Relaxed crystal structures

ZrTiC (R3m), relaxed in r2SCAN:
{"group": "R3m", "cell": {"a": 3.217, "c": 15.228}, "sites": [["Zr", "3a", 0, 0, 0.2457], ["Ti", "3a", 0, 0, 0.7363], ["C", "3a", 0, 0, 0.0032]]}

Ti5Sn (Cmcm), relaxed in r2SCAN:
{"group": "Cmcm", "cell": {"a": 17.406, "b": 10.452, "c": 4.726}, "sites": [["Ti", "4c", 0, 0.1911, 0.25], ["Ti", "4c", 0, 0.6499, 0.25], ["Ti", "8g", 0.34, 0.1769, 0.25], ["Ti", "8g", 0.0875, 0.4263, 0.25], ["Ti", "8g", 0.248, 0.4251, 0.25], ["Ti", "8g", 0.4215, 0.4225, 0.25], ["Sn", "8g", 0.168, 0.167, 0.25]]}
